Relaxed structures from a DFT study of Si on O's site in Ta2O5 (C2/c)

They can include metastable forms and reference structures, such as a clean host or a free molecule. Learned potentials proposed many of the starting structures, and made any amorphous part.

A periodic cell (O49SiTa20, charge -2), relaxed in r2SCAN:
70
Lattice="6.4114 -7.3006 0.0282 -7.7548 -2.4335 5.341 -5.068 -7.3006 -5.3974" pbc="T T T"
Ta -0.692 -13.414 -4.149
Si -5.401 -7.72 -4.084
Ta -3.62 -11.018 -3.943
Ta -3.705 -6.109 -3.92
O -1.798 -10.073 -3.38
O -1.933 -14.897 -3.338
O 2.083 -11.882 -2.787
O -4.334 -9.582 -2.77
O -7.151 -9.915 -2.651
O -0.737 -12.433 -2.534
O -0.729 -7.547 -2.55
O -3.267 -11.871 -2.027
O 3.133 -9.343 -1.971
O -3.212 -6.94 -1.987
Ta -1.427 -10.972 -1.462
Ta -7.863 -8.471 -1.464
O -6.075 -12.619 -1.367
Ta -1.426 -6.035 -1.449
Ta 2.11 -10.879 -1.256
O 0.326 -10.193 -1.345
Ta -4.31 -8.434 -1.294
Ta 2.093 -6.028 -1.261
O 0.331 -5.288 -1.334
Ta -4.331 -13.41 -1.247
O -6.099 -7.771 -1.197
O -2.467 -14.254 -0.67
O -8.854 -11.844 -0.732
O -2.456 -9.375 -0.709
O 3.876 -6.921 -0.711
O -2.485 -4.53 -0.698
O -4.988 -14.878 -0.174
O 1.411 -7.552 -0.155
O -4.983 -5.094 -0.15
O -4.941 -9.967 -0.15
O 1.408 -2.625 -0.062
O -7.818 -14.332 0.078
O -1.45 -11.878 0.142
O -7.794 -9.493 0.063
O -1.428 -7.008 0.13
O -1.423 -2.278 0.061
O -10.22 -10.051 0.601
O -3.951 -7.619 0.643
O 2.404 -5.188 0.639
O -3.962 -12.498 0.685
O -3.952 -2.759 0.669
Ta -8.538 -10.946 1.218
Ta -2.087 -8.54 1.203
Ta -2.121 -3.694 1.237
O -6.731 -11.662 1.301
O -0.334 -9.232 1.316
O -6.758 -6.769 1.343
Ta -8.55 -6.066 1.26
O -0.347 -4.396 1.343
Ta -4.977 -10.935 1.407
Ta 1.463 -8.485 1.433
Ta -4.985 -6.085 1.397
O -3.133 -10.047 2.011
O -9.483 -7.604 2.007
O -3.127 -5.21 1.98
O -5.67 -9.438 2.508
O 0.672 -7.042 2.564
O -5.595 -4.616 2.558
O -2.116 -7.557 2.78
O -8.538 -5.069 2.798
O -4.621 -6.955 3.334
O -4.613 -2.092 3.356
O -0.949 -10.209 3.839
Ta -2.764 -6.075 3.921
Ta -2.753 -10.829 3.967
Ta -5.613 -3.615 4.121

A periodic cell (O49SiTa20), relaxed in r2SCAN:
70
Lattice="6.4114 -7.3006 0.0282 -7.7548 -2.4335 5.341 -5.068 -7.3006 -5.3974" pbc="T T T"
Ta -0.608 -13.487 -4.063
Si -5.408 -8.214 -4.056
Ta -3.558 -11.047 -3.959
Ta -3.763 -6.151 -4.009
O -1.944 -14.905 -3.328
O -1.855 -10.046 -3.34
O -4.562 -9.222 -2.979
O 2.05 -11.947 -2.791
O -7.167 -9.929 -2.659
O -0.737 -7.563 -2.558
O -0.787 -12.485 -2.511
O -3.339 -11.772 -2.021
O 3.129 -9.388 -2.006
O -3.296 -6.968 -2.047
Ta -7.829 -8.473 -1.505
Ta -1.427 -6.055 -1.509
Ta -1.431 -10.947 -1.433
O 0.353 -5.375 -1.357
Ta -4.335 -13.387 -1.282
O -6.08 -12.649 -1.341
Ta 2.103 -10.955 -1.266
O 0.322 -10.227 -1.342
O -6.037 -7.752 -1.268
Ta 2.128 -6.103 -1.234
Ta -4.275 -8.438 -1.115
O -2.481 -14.256 -0.69
O -8.864 -11.846 -0.716
O -2.463 -9.382 -0.699
O -2.398 -4.451 -0.703
O 3.991 -6.976 -0.624
O -5.008 -14.93 -0.207
O -4.961 -10.041 -0.208
O 1.443 -7.581 -0.145
O -4.932 -5.096 -0.1
O 1.435 -2.631 -0.057
O -7.797 -14.384 0.126
O -7.773 -9.482 0.051
O -1.469 -7.002 0.101
O -1.478 -11.893 0.15
O -1.167 -1.946 0.256
O -10.204 -10.033 0.601
O -3.859 -2.733 0.639
O -3.976 -12.532 0.679
O -3.967 -7.618 0.68
O 2.448 -5.197 0.669
Ta -8.532 -10.934 1.183
Ta -2.043 -8.493 1.237
Ta -8.56 -6.138 1.203
Ta -2.146 -3.737 1.237
O -6.752 -11.714 1.293
O -0.322 -9.248 1.335
O -6.763 -6.797 1.319
O -0.325 -4.317 1.344
Ta -5.019 -10.996 1.379
Ta 1.481 -8.518 1.456
Ta -5.026 -6.046 1.491
O -3.126 -10.06 1.965
O -9.568 -7.643 1.966
O -3.098 -5.201 2.007
O -5.618 -9.481 2.515
O 0.68 -7.022 2.544
O -5.631 -4.591 2.59
O -2.108 -7.554 2.809
O -8.539 -5.182 2.809
O -4.613 -6.974 3.359
O -4.629 -2.089 3.366
Ta -2.806 -10.909 3.762
O -1.053 -10.21 3.898
Ta -2.787 -6.097 3.997
Ta -5.667 -3.563 4.18

A periodic cell (O49SiTa20, atomic moments summing to 1.4 μB), relaxed in r2SCAN:
70
Lattice="6.4114 -7.3006 0.0282 -7.7548 -2.4335 5.341 -5.068 -7.3006 -5.3974" pbc="T T T"
Ta -0.65 -13.464 -4.093
Si -5.308 -8.157 -4.111
Ta -3.743 -6.17 -3.971
Ta -3.575 -11.06 -3.941
O -1.866 -14.935 -3.34
O -1.857 -10.05 -3.336
O -4.554 -9.244 -3.008
O 2.035 -11.962 -2.784
O -7.174 -9.949 -2.63
O -0.775 -12.455 -2.515
O -0.731 -7.562 -2.542
O -3.343 -11.778 -2.016
O 3.124 -9.387 -2.008
O -3.261 -6.972 -1.997
Ta -7.86 -8.504 -1.452
Ta -1.43 -6.04 -1.49
O -6.089 -12.627 -1.364
Ta -1.435 -10.969 -1.437
Ta -4.355 -13.419 -1.255
Ta 2.091 -10.945 -1.265
O 0.323 -10.213 -1.328
O -6.07 -7.773 -1.31
Ta 2.133 -6.095 -1.256
O 0.352 -5.37 -1.347
Ta -4.291 -8.439 -1.149
O -2.478 -14.266 -0.681
O -8.861 -11.852 -0.71
O -2.484 -9.38 -0.708
O 3.953 -6.974 -0.669
O -2.4 -4.437 -0.702
O -5.022 -14.915 -0.202
O -4.968 -10.028 -0.21
O 1.443 -7.572 -0.145
O -4.937 -5.088 -0.101
O 1.444 -2.641 -0.053
O -7.795 -14.387 0.115
O -7.756 -9.49 0.095
O -1.464 -6.996 0.112
O -1.487 -11.898 0.162
O -1.158 -1.907 0.277
O -10.181 -10.033 0.604
O -3.859 -2.727 0.636
O -3.981 -12.532 0.678
O -3.986 -7.618 0.666
O 2.455 -5.21 0.679
Ta -8.532 -10.955 1.221
Ta -2.051 -8.499 1.218
Ta -8.564 -6.134 1.208
O -6.747 -11.725 1.298
O -0.315 -9.234 1.33
O -6.766 -6.796 1.32
O -0.333 -4.324 1.329
Ta -2.148 -3.716 1.251
Ta -5.017 -10.992 1.374
Ta 1.482 -8.504 1.449
Ta -5.025 -6.053 1.479
O -3.13 -10.064 1.962
O -9.58 -7.66 1.952
O -3.099 -5.192 2.004
O -5.634 -9.477 2.499
O 0.729 -7.018 2.536
O -5.624 -4.59 2.594
O -2.117 -7.549 2.789
O -8.556 -5.192 2.821
O -4.615 -6.965 3.35
O -4.623 -2.09 3.369
Ta -2.812 -10.906 3.769
O -1.052 -10.221 3.882
Ta -2.777 -6.087 3.979
Ta -5.665 -3.577 4.187

A periodic cell (O49SiTa20, charge +2), relaxed in r2SCAN:
70
Lattice="6.4114 -7.3006 0.0282 -7.7548 -2.4335 5.341 -5.068 -7.3006 -5.3974" pbc="T T T"
Si -4.88 -8.592 -4.414
Ta -0.603 -13.416 -4.095
Ta -3.871 -6.189 -3.964
Ta -3.571 -11.145 -3.848
O -1.71 -14.924 -3.388
O -1.867 -10.061 -3.333
O -4.516 -9.353 -2.936
O 2.009 -11.936 -2.781
O -0.809 -12.423 -2.569
O -7.196 -9.993 -2.571
O -0.766 -7.564 -2.524
O -3.33 -6.981 -2.059
O -3.346 -11.792 -1.997
O 3.142 -9.368 -1.998
Ta -1.451 -6.012 -1.507
Ta -1.417 -10.925 -1.402
Ta -7.817 -8.492 -1.435
O -6.051 -7.743 -1.366
O 0.331 -5.352 -1.386
O -6.083 -12.679 -1.346
Ta 2.109 -10.944 -1.26
O 0.327 -10.206 -1.31
Ta 2.112 -6.067 -1.291
Ta -4.337 -13.456 -1.214
Ta -4.296 -8.464 -1.152
O -2.483 -14.274 -0.671
O -8.95 -11.874 -0.719
O -2.47 -9.372 -0.696
O 3.981 -6.934 -0.652
O -2.423 -4.437 -0.685
O -5.045 -14.964 -0.188
O -4.976 -10.033 -0.203
O 1.457 -7.545 -0.17
O -4.947 -5.088 -0.113
O -7.831 -14.359 0.114
O -7.791 -9.488 0.099
O -1.486 -6.981 0.104
O 1.259 -2.413 0.147
O -1.479 -11.902 0.153
O -1.239 -1.929 0.316
O -10.247 -10.038 0.606
O 2.427 -5.149 0.602
O -3.983 -12.535 0.677
O -3.985 -7.633 0.653
O -3.865 -2.711 0.657
Ta -8.586 -10.935 1.245
Ta -2.025 -8.477 1.212
Ta -8.574 -6.124 1.243
O -6.784 -11.703 1.284
O -6.776 -6.812 1.295
O -0.337 -4.331 1.332
Ta -2.158 -3.703 1.274
Ta -5.054 -11.004 1.377
O -0.279 -9.198 1.355
Ta 1.51 -8.469 1.413
Ta -5.03 -6.095 1.43
O -3.086 -10.047 1.989
O -9.615 -7.622 1.983
O -3.127 -5.194 2.012
O -5.621 -9.472 2.48
O 0.821 -6.991 2.537
O -5.669 -4.617 2.57
O -2.107 -7.546 2.801
O -8.528 -5.147 2.829
O -4.619 -6.958 3.326
O -4.607 -2.062 3.336
Ta -2.83 -10.864 3.766
Ta -2.782 -6.084 3.939
O -1.022 -10.256 4.082
Ta -5.554 -3.563 4.073

A periodic cell (O49SiTa20, charge +4), relaxed in r2SCAN:
70
Lattice="6.4114 -7.3006 0.0282 -7.7548 -2.4335 5.341 -5.068 -7.3006 -5.3974" pbc="T T T"
Ta -0.883 -13.394 -4.046
Ta -3.652 -10.928 -3.957
Ta -3.42 -6.023 -3.782
O -1.745 -14.975 -3.35
O -1.792 -10.071 -3.349
O 2.041 -11.924 -2.82
O -4.29 -9.47 -2.819
O -0.692 -12.424 -2.521
O -7.217 -10.069 -2.517
O -0.808 -7.56 -2.456
O -3.267 -11.838 -2.027
O 3.116 -9.44 -1.974
O -3.33 -6.952 -2.025
Ta -1.421 -10.868 -1.455
O -6.083 -12.684 -1.387
Ta -7.859 -8.547 -1.431
O -6.087 -7.802 -1.391
Ta -4.266 -13.328 -1.309
O 0.342 -10.2 -1.294
Ta -1.368 -6.08 -1.284
Ta 2.155 -6.09 -1.259
O 0.382 -5.369 -1.277
Ta 2.065 -11.011 -1.18
Ta -4.333 -8.523 -1.228
O -2.541 -14.305 -0.652
O -8.908 -11.772 -0.677
O 4.08 -6.944 -0.709
O -2.456 -4.546 -0.681
O -2.435 -9.379 -0.616
O -5.208 -15.027 -0.246
O -4.987 -10.044 -0.176
O 1.554 -7.571 -0.106
O -4.984 -5.188 -0.141
O 1.395 -2.657 -0.135
O -7.763 -14.382 -0.006
O -1.439 -11.896 0.117
O -7.873 -9.446 0.175
O -1.441 -2.166 0.186
O -1.438 -7.015 0.291
O -3.997 -12.586 0.68
O -10.406 -10.058 0.666
O -3.941 -7.676 0.724
O 2.547 -5.17 0.694
O -3.956 -2.824 0.688
Ta -8.477 -6.04 1.154
O -6.793 -11.69 1.324
Ta -8.538 -10.922 1.296
Ta -2.136 -8.582 1.31
O -6.76 -6.856 1.314
O -0.33 -4.381 1.345
Ta -2.102 -3.662 1.268
Ta -5.02 -11.006 1.391
O -0.355 -9.255 1.364
Ta 1.428 -8.566 1.447
Ta -5.008 -6.147 1.45
O -3.138 -10.123 1.987
O -9.525 -7.633 1.984
O -3.087 -5.295 1.999
O -5.633 -9.498 2.527
O 0.798 -7.051 2.559
O -5.63 -4.61 2.575
O -8.434 -5.143 2.801
O -1.984 -7.831 3.16
O -4.563 -6.966 3.351
O -4.646 -2.097 3.373
Ta -2.907 -11.115 3.9
Ta -2.844 -5.868 3.899
O -1.114 -10.029 4.15
Ta -5.697 -3.601 4.12
Si -1.654 -8.434 4.772

A periodic cell (O49SiTa20, charge -1, atomic moments summing to 0.7 μB), relaxed in r2SCAN:
70
Lattice="6.4114 -7.3006 0.0282 -7.7548 -2.4335 5.341 -5.068 -7.3006 -5.3974" pbc="T T T"
Ta -0.559 -13.584 -4.202
Si -5.513 -8.153 -4.091
Ta -3.556 -11.023 -3.989
Ta -3.748 -6.101 -3.968
O -1.855 -10.029 -3.352
O -1.936 -14.888 -3.342
O -4.571 -9.169 -3.044
O 2.079 -11.891 -2.785
O -0.738 -12.478 -2.56
O -7.191 -9.937 -2.623
O -0.754 -7.531 -2.565
O -3.336 -11.758 -2.033
O -3.295 -6.952 -2.012
O 3.149 -9.329 -1.946
Ta -1.374 -11.054 -1.515
Ta -7.816 -8.421 -1.5
Ta -1.477 -6.046 -1.48
O -6.077 -12.635 -1.351
Ta -4.318 -13.38 -1.265
O 0.336 -10.193 -1.338
Ta 2.055 -6.028 -1.275
O 0.285 -5.307 -1.33
Ta 2.116 -10.889 -1.244
Ta -4.241 -8.51 -1.16
O -6.02 -7.801 -1.21
O -2.473 -14.231 -0.694
O -8.844 -11.849 -0.716
O -2.463 -9.392 -0.704
O 3.847 -6.905 -0.709
O -2.427 -4.455 -0.674
O -5.005 -14.884 -0.188
O -4.944 -10.059 -0.181
O 1.409 -7.535 -0.15
O -4.945 -5.085 -0.133
O 1.439 -2.635 -0.099
O -7.751 -14.408 0.081
O -1.477 -11.892 0.139
O -7.834 -9.456 0.054
O -1.47 -7.009 0.11
O -1.186 -2.127 0.291
O -10.299 -10.054 0.608
O -3.967 -7.638 0.649
O 2.431 -5.17 0.644
O -3.979 -12.512 0.702
O -3.876 -2.722 0.656
Ta -8.537 -10.904 1.185
Ta -2.055 -8.547 1.214
O -6.751 -11.656 1.327
O -0.313 -9.244 1.325
O -6.767 -6.771 1.342
Ta -8.562 -6.048 1.286
Ta -2.114 -3.738 1.267
Ta -4.984 -10.969 1.447
Ta 1.474 -8.484 1.434
Ta -5.004 -6.081 1.421
O -0.313 -4.35 1.404
O -3.129 -10.041 2.02
O -9.559 -7.606 1.985
O -3.101 -5.228 1.996
O -5.676 -9.426 2.487
O -5.591 -4.599 2.526
O 0.687 -7.018 2.559
O -2.109 -7.567 2.784
O -8.54 -5.088 2.852
O -4.627 -6.954 3.344
O -4.613 -2.072 3.345
O -0.928 -10.195 3.861
Ta -2.745 -10.772 3.969
Ta -2.763 -6.109 3.957
Ta -5.589 -3.589 4.092

A periodic cell (O49SiTa20, charge +1, atomic moments summing to 0.7 μB), relaxed in r2SCAN:
70
Lattice="6.4114 -7.3006 0.0282 -7.7548 -2.4335 5.341 -5.068 -7.3006 -5.3974" pbc="T T T"
Si -4.899 -8.616 -4.398
Ta -0.483 -13.454 -4.098
Ta -3.926 -6.206 -3.939
Ta -3.573 -11.159 -3.834
O -1.706 -14.94 -3.373
O -1.872 -10.058 -3.341
O -4.522 -9.374 -2.921
O 2.004 -11.924 -2.766
O -0.775 -12.415 -2.58
O -7.199 -10 -2.571
O -0.772 -7.556 -2.535
O -3.34 -11.799 -2.006
O 3.144 -9.363 -1.994
O -3.326 -6.971 -2.03
Ta -7.819 -8.479 -1.45
Ta -1.452 -6 -1.52
O -6.093 -12.627 -1.373
Ta -1.409 -10.956 -1.434
O 0.338 -5.357 -1.384
O 0.328 -10.191 -1.308
O -6.051 -7.758 -1.336
Ta 2.124 -6.064 -1.276
Ta -4.376 -13.484 -1.184
Ta 2.103 -10.932 -1.249
Ta -4.286 -8.465 -1.149
O -2.48 -14.272 -0.671
O -8.959 -11.87 -0.723
O -2.468 -9.382 -0.698
O 4 -6.931 -0.653
O -2.421 -4.435 -0.686
O -5.067 -14.942 -0.183
O -4.98 -10.024 -0.185
O 1.473 -7.548 -0.168
O -4.947 -5.088 -0.111
O -7.835 -14.343 0.11
O -1.477 -11.901 0.144
O -7.806 -9.488 0.089
O -1.48 -6.983 0.092
O 1.242 -2.406 0.158
O -1.252 -1.933 0.307
O -10.274 -10.036 0.605
O 2.402 -5.144 0.587
O -3.989 -12.53 0.679
O -3.983 -7.636 0.661
O -3.865 -2.719 0.665
Ta -8.606 -10.922 1.228
Ta -2.007 -8.482 1.192
Ta -8.575 -6.123 1.231
O -6.798 -11.697 1.286
O -0.263 -9.19 1.347
O -6.777 -6.813 1.297
O -0.342 -4.337 1.324
Ta -2.162 -3.709 1.277
Ta -5.065 -11.004 1.383
Ta 1.536 -8.447 1.431
Ta -5.03 -6.098 1.434
O -3.089 -10.047 1.984
O -9.589 -7.603 1.992
O -3.133 -5.198 2.001
O -5.622 -9.479 2.493
O 0.82 -6.988 2.543
O -5.671 -4.624 2.571
O -2.098 -7.541 2.784
O -8.526 -5.143 2.818
O -4.616 -6.962 3.316
O -4.614 -2.067 3.344
Ta -2.823 -10.858 3.753
Ta -2.769 -6.092 3.94
O -1.02 -10.255 4.045
Ta -5.559 -3.572 4.082

A periodic cell (O49SiTa20, charge +6), relaxed in r2SCAN:
70
Lattice="6.4114 -7.3006 0.0282 -7.7548 -2.4335 5.341 -5.068 -7.3006 -5.3974" pbc="T T T"
Ta -0.782 -13.172 -4.134
Ta -3.573 -5.983 -4.132
Ta -3.61 -10.914 -3.965
O -5.384 -6.948 -3.987
O -1.344 -14.991 -3.421
Si -6.029 -8.486 -3.436
O -1.824 -10.014 -3.324
O -4.478 -9.221 -2.969
O 2.14 -12.093 -2.709
O -6.966 -9.85 -2.716
O -0.778 -12.397 -2.469
O -0.957 -7.495 -2.495
O -3.312 -11.671 -2.01
O 3.173 -9.409 -1.924
O -6.023 -7.908 -1.629
O -6.023 -12.617 -1.454
Ta -1.379 -10.9 -1.395
Ta -1.184 -5.907 -1.411
Ta -4.245 -13.256 -1.331
O 0.38 -10.208 -1.289
Ta -7.95 -8.473 -1.322
Ta 2.274 -6.116 -1.281
O 0.516 -5.263 -1.27
Ta 2.11 -11.005 -1.188
Ta -4.389 -8.853 -0.945
O -8.811 -11.791 -0.665
O -2.508 -9.348 -0.729
O 4.05 -6.883 -0.67
O -2.342 -4.421 -0.695
O -2.436 -14.217 -0.634
O -5.002 -14.842 -0.303
O -5.117 -10.275 -0.159
O 1.551 -7.548 -0.14
O -4.88 -5.158 -0.096
O 1.493 -2.652 -0.139
O -1.542 -6.962 0.084
O -7.627 -14.279 0.176
O -1.474 -11.825 0.21
O -7.774 -9.442 0.193
O -1.226 -1.896 0.393
O -10.341 -10.002 0.644
O -4.057 -7.713 0.594
O -3.968 -12.556 0.695
O 2.533 -5.149 0.729
O -3.853 -2.773 0.669
Ta -2.14 -3.801 1.217
Ta -8.529 -10.951 1.293
O -0.278 -9.167 1.316
Ta -2.055 -8.475 1.264
O -6.773 -6.813 1.291
Ta -8.527 -6.014 1.264
O -0.297 -4.33 1.312
Ta 1.488 -8.536 1.406
O -6.772 -11.697 1.485
Ta -5.04 -6.119 1.49
Ta -4.987 -11.111 1.627
O -3.084 -10.059 2.037
O -9.582 -7.654 2.01
O -3.094 -5.186 2.053
O -5.612 -9.436 2.465
O 1.062 -6.992 2.541
O -5.624 -4.57 2.513
O -2.074 -7.515 2.807
O -8.504 -5.151 2.908
O -4.472 -2.078 3.34
O -4.545 -6.93 3.354
Ta -2.657 -10.863 3.932
O -0.926 -10.158 4.019
Ta -2.714 -6.023 3.967
Ta -5.576 -3.641 4.102

A periodic cell (O49SiTa20, charge +5, atomic moments summing to 0.5 μB), relaxed in r2SCAN:
70
Lattice="6.4114 -7.3006 0.0282 -7.7548 -2.4335 5.341 -5.068 -7.3006 -5.3974" pbc="T T T"
Ta -0.993 -13.356 -4.005
Ta -3.697 -10.873 -3.938
Ta -3.372 -5.991 -3.823
O -1.753 -14.966 -3.314
O -1.803 -10.075 -3.339
O 2.042 -11.943 -2.816
O -4.322 -9.426 -2.827
O -0.697 -12.412 -2.492
O -7.211 -10.072 -2.498
O -0.788 -7.573 -2.431
O -3.296 -11.837 -2.037
O 3.127 -9.444 -1.966
O -3.299 -6.936 -2.02
Ta -1.406 -10.846 -1.463
Ta -7.859 -8.571 -1.418
O -6.106 -7.77 -1.384
Ta -4.261 -13.306 -1.308
O -6.088 -12.701 -1.348
O 0.344 -10.18 -1.293
Ta -1.421 -6.094 -1.286
Ta 2.074 -6.038 -1.272
O 0.346 -5.348 -1.317
Ta 2.06 -11.024 -1.186
Ta -4.361 -8.474 -1.228
O -8.91 -11.785 -0.654
O -2.473 -4.544 -0.665
O -2.584 -14.334 -0.622
O -2.445 -9.369 -0.643
O 4.385 -6.903 -0.649
O -5.353 -15.177 -0.221
O -4.976 -10.02 -0.174
O 1.686 -7.538 -0.088
O -4.994 -5.182 -0.133
O 1.37 -2.641 -0.138
O -7.723 -14.47 -0.015
O -1.46 -11.89 0.11
O -7.86 -9.451 0.195
O -1.439 -2.176 0.198
O -1.427 -7.009 0.293
O -4.013 -12.609 0.686
O -10.382 -10.06 0.683
O -3.938 -7.666 0.709
O 2.515 -5.142 0.686
O -3.96 -2.823 0.699
Ta -8.452 -6.049 1.133
Ta -2.135 -8.614 1.236
O -6.78 -11.69 1.334
Ta -8.526 -10.923 1.319
O -0.343 -9.25 1.327
O -6.743 -6.861 1.301
Ta -2.114 -3.66 1.276
Ta -5.014 -10.996 1.384
O -0.342 -4.385 1.354
Ta 1.434 -8.566 1.455
Ta -4.993 -6.137 1.458
O -3.118 -10.141 1.999
O -9.5 -7.627 2.005
O -3.091 -5.293 2.03
O -5.602 -9.5 2.551
O 0.784 -7.075 2.587
O -5.623 -4.609 2.585
O -8.38 -5.182 2.81
O -2.001 -7.769 3.046
O -4.57 -6.968 3.373
O -4.638 -2.098 3.366
Ta -2.883 -11.196 3.877
Ta -2.847 -5.868 3.917
O -1.1 -10.034 4.112
Ta -5.682 -3.602 4.126
Si -1.776 -8.485 4.549

A periodic cell (O49SiTa20, charge -2), relaxed in r2SCAN:
70
Lattice="6.4114 -7.3006 0.0282 -7.7548 -2.4335 5.341 -5.068 -7.3006 -5.3974" pbc="T T T"
Ta -0.814 -13.381 -4.169
O -5.418 -6.743 -4.059
Ta -3.631 -6.036 -3.971
Ta -3.675 -10.855 -3.865
O -1.8 -14.96 -3.43
O -1.775 -10.057 -3.355
O 2.291 -11.818 -2.944
O -4.304 -9.399 -2.754
O -7.175 -9.99 -2.582
O -0.68 -7.582 -2.559
O -0.829 -12.464 -2.545
O -3.154 -7 -2.088
O -3.295 -11.794 -2.018
O 3.137 -9.357 -2.034
Ta -7.954 -8.544 -1.501
O -6.209 -7.58 -1.528
O -6.075 -12.646 -1.38
Ta -1.443 -10.891 -1.411
Ta -1.414 -6.094 -1.439
Ta -4.31 -13.355 -1.287
O 0.319 -10.217 -1.298
O 0.339 -5.331 -1.327
Ta 2.117 -6.004 -1.245
Ta 1.988 -11.227 -1.107
Ta -4.264 -8.385 -1.09
Si -5.589 -6.028 -0.952
O -2.461 -14.25 -0.714
O -8.86 -11.806 -0.745
O -2.447 -9.368 -0.671
O 3.948 -6.937 -0.662
O -2.442 -4.581 -0.689
O -4.945 -14.893 -0.236
O 1.435 -7.552 -0.163
O -5.021 -9.875 -0.088
O 1.44 -2.674 -0.109
O -7.849 -14.287 0.139
O -1.494 -11.898 0.134
O -7.824 -9.438 0.094
O -1.4 -7.071 0.137
O -1.468 -2.174 0.132
O -3.991 -12.487 0.625
O -10.332 -10.076 0.611
O 2.435 -5.165 0.719
O -3.979 -2.811 0.671
O -3.834 -7.714 0.839
Ta -8.551 -10.942 1.205
Ta -8.503 -6.146 1.242
Ta -2.133 -3.675 1.235
O -6.766 -11.66 1.265
Ta -2.056 -8.551 1.325
Ta -4.902 -6.08 1.312
O -0.288 -9.289 1.366
Ta 1.457 -8.52 1.388
O -6.796 -6.819 1.4
O -0.342 -4.336 1.363
Ta -4.999 -10.999 1.464
O -9.475 -7.704 1.938
O -3.102 -10.084 1.978
O -3.043 -5.232 1.987
O -5.627 -9.438 2.544
O 0.792 -7.016 2.522
O -5.603 -4.578 2.486
O -8.526 -5.148 2.806
O -2.041 -7.586 2.891
O -4.588 -6.941 3.417
O -4.643 -2.069 3.357
Ta -2.868 -10.989 3.9
Ta -2.802 -6.058 3.935
O -1.045 -10.257 4.001
Ta -5.697 -3.654 4.067

A periodic cell (O49SiTa20), relaxed in r2SCAN:
70
Lattice="6.4114 -7.3006 0.0282 -7.7548 -2.4335 5.341 -5.068 -7.3006 -5.3974" pbc="T T T"
Ta -0.797 -13.399 -4.216
O -5.42 -6.776 -4.109
Ta -3.576 -6.181 -3.962
Ta -3.641 -10.838 -3.881
O -1.821 -14.908 -3.396
O -1.711 -10.103 -3.344
O -4.256 -9.411 -2.783
O -7.152 -9.973 -2.571
O -0.673 -7.524 -2.609
O -4.557 -5.07 -2.384
O -0.608 -12.624 -2.332
O -3.107 -7.061 -2.054
O -3.233 -11.824 -2.007
O 3.157 -9.471 -1.994
O -6.17 -7.626 -1.63
Ta -7.961 -8.535 -1.492
O -6.094 -12.625 -1.361
Ta -1.49 -10.861 -1.395
Ta -1.404 -6.066 -1.427
O 0.355 -5.303 -1.381
O 0.33 -10.27 -1.273
Si -5.717 -5.945 -1.343
Ta -4.336 -13.31 -1.218
Ta 2.125 -5.953 -1.239
Ta -4.277 -8.367 -1.115
Ta 2.124 -10.916 -1.024
O -2.488 -14.266 -0.674
O -8.858 -11.784 -0.744
O -2.396 -4.539 -0.683
O -2.441 -9.369 -0.636
O 3.978 -6.946 -0.624
O -4.995 -14.797 -0.054
O -5.007 -9.887 -0.09
O 1.425 -7.501 -0.132
O 1.475 -2.7 -0.144
O -7.814 -9.455 0.096
O -1.45 -2.175 0.137
O -7.868 -14.264 0.163
O -1.495 -11.87 0.151
O -1.388 -7.033 0.153
O -10.353 -10.075 0.62
O -3.963 -12.458 0.663
O 2.479 -5.175 0.75
O -3.963 -2.727 0.704
O -3.855 -7.619 0.778
Ta -4.926 -5.962 1.049
Ta -8.467 -10.971 1.205
O -6.764 -6.777 1.211
Ta -8.501 -6.115 1.225
O -6.716 -11.686 1.333
Ta -2.077 -8.509 1.299
Ta -2.067 -3.687 1.278
O -0.316 -9.238 1.38
Ta 1.416 -8.428 1.437
O -0.298 -4.362 1.385
Ta -4.957 -10.924 1.466
O -3.109 -10.06 2.024
O -9.644 -7.593 1.997
O -3.076 -5.194 1.981
O -5.617 -4.555 2.377
O -5.605 -9.463 2.593
O 0.748 -7.013 2.613
O -8.482 -5.134 2.809
O -2.052 -7.573 2.898
O -4.6 -6.917 3.398
O -4.626 -2.077 3.361
Ta -2.737 -10.966 3.923
Ta -2.821 -6.082 3.903
O -0.977 -10.245 4.03
Ta -5.624 -3.721 3.995

A periodic cell (O49SiTa20, charge +2), relaxed in r2SCAN:
70
Lattice="6.4114 -7.3006 0.0282 -7.7548 -2.4335 5.341 -5.068 -7.3006 -5.3974" pbc="T T T"
Ta -0.741 -13.406 -4.145
O -5.394 -6.854 -4.096
Ta -3.684 -11.012 -4.037
Ta -3.649 -6.121 -3.963
O -1.768 -14.951 -3.371
O -1.789 -10.083 -3.445
O -4.301 -9.492 -2.949
O 2.053 -12.005 -2.721
O -0.766 -12.479 -2.551
O -7.173 -10.027 -2.56
O -0.768 -7.555 -2.572
O -3.278 -11.817 -2.064
O -3.25 -7.008 -2.059
O 3.1 -9.316 -2.016
Ta -1.439 -10.879 -1.623
O 0.293 -10.2 -1.488
Ta -7.812 -8.486 -1.47
O -6.052 -12.635 -1.363
Ta -4.286 -8.556 -1.368
O -6.036 -7.786 -1.391
Ta -1.459 -6.101 -1.419
Ta -4.275 -13.336 -1.272
Ta 2.149 -10.859 -1.28
O 0.315 -5.385 -1.312
Ta 2.07 -6.138 -1.174
O -8.851 -11.803 -0.756
O -2.408 -14.206 -0.7
O -2.435 -9.437 -0.71
O 3.965 -6.971 -0.659
O -2.617 -4.612 -0.658
O -4.956 -10.021 -0.229
O 1.437 -7.64 -0.16
O 1.458 -2.749 -0.224
O -4.936 -14.801 -0.11
O -7.817 -14.329 0.127
O -7.84 -9.431 0.117
O -1.407 -7.077 0.136
O -1.469 -2.257 0.096
O -1.04 -11.853 0.175
O -3.892 -7.725 0.547
O -3.82 -12.428 0.632
O -10.37 -10.081 0.59
Si -5.815 -4.487 0.612
O 2.453 -5.258 0.707
O -3.924 -2.755 0.727
Ta -8.481 -10.941 1.19
Ta -2.021 -8.603 1.228
Ta -8.566 -6.148 1.235
O -6.701 -11.626 1.305
O -0.259 -9.325 1.326
O -6.753 -6.865 1.342
O -0.374 -4.421 1.302
Ta -2.169 -3.715 1.283
Ta -4.933 -10.891 1.395
Ta 1.489 -8.493 1.504
Ta -4.904 -6.565 1.621
O -3.077 -10.092 1.976
O -9.547 -7.626 1.985
O -3.215 -5.28 1.995
O -5.75 -4.402 2.317
O -5.545 -9.318 2.457
O 0.751 -7.024 2.557
O -2.179 -7.571 2.773
O -8.53 -5.135 2.769
O -4.603 -2.072 3.373
O -4.684 -6.885 3.561
Ta -2.752 -10.942 3.956
Ta -2.74 -6.065 3.953
O -0.985 -10.237 4.054
Ta -5.615 -3.642 4.093
